Relaxed structures: P63/mmc Mg(10-11) on P63/mmc RhTe(10-10)

5 cells of Mg(10-11) on 4 of RhTe(10-10), with [1-543] along [2-42-3]; the film is strained by +2.0% and −3.5% in the plane and +0.4% along its normal. The learned potential PET-MAD placed the film on the substrate, for up to three pairs of terminations. DFT then relaxed up to 6 Å on each side of the interface, with the rest of the substrate held and the rest of the film rigid, and the same atoms of each slab alone.

The interface (Mg50Rh32Te32), relaxed in r2SCAN+rVV10:
114
Lattice="8.0115 5.6933 0 -8.0115 5.6933 0 0 0 38.4" pbc="T T F"
Te -0.003 1.421 6.998
Te -4.009 7.114 6.998
Te -0.003 7.114 6.998
Te 4.003 7.114 6.998
Rh -2.002 2.793 8.234
Rh 2.004 2.793 8.234
Rh -6.013 5.74 8.238
Rh -2.008 5.74 8.238
Rh 1.998 5.74 8.238
Rh 6.004 5.74 8.238
Rh -2.002 8.487 8.234
Rh 2.004 8.487 8.234
Te -4.009 4.268 9.193
Te -0.003 4.268 9.193
Te 4.003 4.268 9.193
Te -0.003 9.961 9.193
Te -2.003 1.423 10.459
Te 2.003 1.423 10.459
Te -2.003 7.116 10.459
Te 2.002 7.116 10.459
Rh -4.005 2.849 11.545
Rh 0 2.849 11.545
Rh 4.006 2.849 11.545
Rh -4.006 5.69 11.544
Rh -0.001 5.69 11.544
Rh 4.005 5.69 11.544
Rh 0 8.542 11.545
Rh -0.001 11.384 11.544
Te -6.009 4.27 12.721
Te -2.003 4.27 12.721
Te 2.003 4.27 12.721
Te 6.009 4.27 12.721
Te 0 1.423 13.877
Te -4.006 7.117 13.877
Te 0 7.117 13.877
Te 4.006 7.117 13.877
Rh -2.038 2.84 14.976
Rh 2.022 2.84 14.969
Rh 2.015 5.646 15.024
Rh -1.97 8.547 14.972
Rh 1.969 8.553 14.966
Rh -5.983 5.731 15.141
Rh -2.062 5.662 15.082
Rh 6.016 5.695 15.113
Te -0.019 4.201 16.135
Te 0.022 9.978 16.133
Te -4.031 4.204 16.17
Te 4.01 4.218 16.174
Te 2.013 7.092 17.252
Te -2.05 7.181 17.274
Te 6.016 7.056 17.393
Te -5.996 6.972 17.496
Rh 0.012 8.472 18.255
Rh 0.035 2.723 18.369
Rh 3.923 2.807 18.442
Rh -0.124 5.672 18.373
Rh 4.043 8.451 18.401
Rh 4.386 5.749 19.137
Rh -7.585 5.715 19.321
Rh -4.622 5.796 19.447
Te 1.993 4.399 19.481
Te -2.208 4.47 19.512
Te -1.76 9.763 19.683
Te 1.952 9.347 19.829
Mg -1.565 1.615 20.417
Mg 1.663 1.808 20.797
Mg 0.02 7.152 20.762
Mg -3.266 7.454 20.984
Mg 3.452 7.316 21.104
Mg 4.745 4.859 21.926
Mg 0.064 10.736 21.906
Mg -4.681 4.987 22.006
Mg -1.521 4.75 22.159
Mg 1.61 4.766 22.188
Mg -1.545 8.496 23.582
Mg 1.633 8.524 23.602
Mg 0.045 2.682 23.713
Mg -3.179 2.791 23.739
Mg 3.266 2.762 23.715
Mg 6.429 5.849 24.307
Mg 3.253 5.937 24.343
Mg -6.366 5.859 24.354
Mg -3.149 5.923 24.376
Mg 0.043 5.952 24.372
Mg -4.765 4.044 26.297
Mg -1.56 4.044 26.297
Mg 1.644 4.044 26.297
Mg 4.849 4.044 26.297
Mg 0.042 9.737 26.297
Mg 0.044 1.411 26.721
Mg -4.763 7.104 26.721
Mg -1.558 7.104 26.721
Mg 1.646 7.104 26.721
Mg 4.851 7.104 26.721
Mg -6.37 5.271 28.712
Mg -3.165 5.271 28.712
Mg 0.039 5.271 28.712
Mg 3.244 5.271 28.712
Mg 6.448 5.271 28.712
Mg -1.549 2.643 29.163
Mg 1.655 2.643 29.163
Mg -3.152 8.336 29.163
Mg 0.053 8.336 29.163
Mg 3.258 8.336 29.163
Mg 0.047 0.797 31.165
Mg -4.76 6.49 31.165
Mg -1.556 6.49 31.165
Mg 1.649 6.49 31.165
Mg 4.854 6.49 31.165
Mg -3.153 3.875 31.57
Mg 0.051 3.875 31.57
Mg 3.256 3.875 31.57
Mg -1.551 9.568 31.57
Mg 1.654 9.568 31.57

The strained slab of P63/mmc Mg(10-11) alone (Mg50), relaxed in r2SCAN+rVV10:
50
Lattice="8.0115 5.6933 0 -8.0115 5.6933 0 0 0 24" pbc="T T F"
Mg -1.585 1.53 6.907
Mg 1.621 1.531 6.907
Mg -3.187 7.223 6.907
Mg 0.017 7.224 6.907
Mg 3.222 7.224 6.907
Mg -4.788 4.616 7.286
Mg -1.583 4.616 7.286
Mg 1.621 4.617 7.289
Mg 4.825 4.616 7.286
Mg 0.019 10.309 7.286
Mg -3.186 2.789 9.294
Mg 0.018 2.789 9.293
Mg 3.223 2.788 9.294
Mg -1.584 8.482 9.294
Mg 1.621 8.482 9.293
Mg -6.39 5.852 9.764
Mg -3.186 5.851 9.764
Mg 0.019 5.852 9.764
Mg 3.224 5.852 9.764
Mg 6.428 5.852 9.764
Mg -4.789 4.019 11.788
Mg -1.584 4.019 11.788
Mg 1.62 4.019 11.788
Mg 4.825 4.019 11.788
Mg 0.018 9.713 11.788
Mg 0.02 1.386 12.212
Mg -4.787 7.08 12.212
Mg -1.583 7.08 12.212
Mg 1.622 7.08 12.212
Mg 4.827 7.08 12.212
Mg -6.394 5.247 14.203
Mg -3.19 5.247 14.203
Mg 0.015 5.247 14.203
Mg 3.22 5.247 14.203
Mg 6.424 5.247 14.203
Mg -1.573 2.619 14.654
Mg 1.631 2.619 14.654
Mg -3.176 8.312 14.654
Mg 0.029 8.312 14.654
Mg 3.233 8.312 14.654
Mg 0.023 0.773 16.656
Mg -4.784 6.466 16.656
Mg -1.58 6.466 16.656
Mg 1.625 6.466 16.656
Mg 4.83 6.466 16.656
Mg -3.177 3.85 17.061
Mg 0.027 3.85 17.061
Mg 3.232 3.85 17.061
Mg -1.575 9.544 17.061
Mg 1.629 9.544 17.061
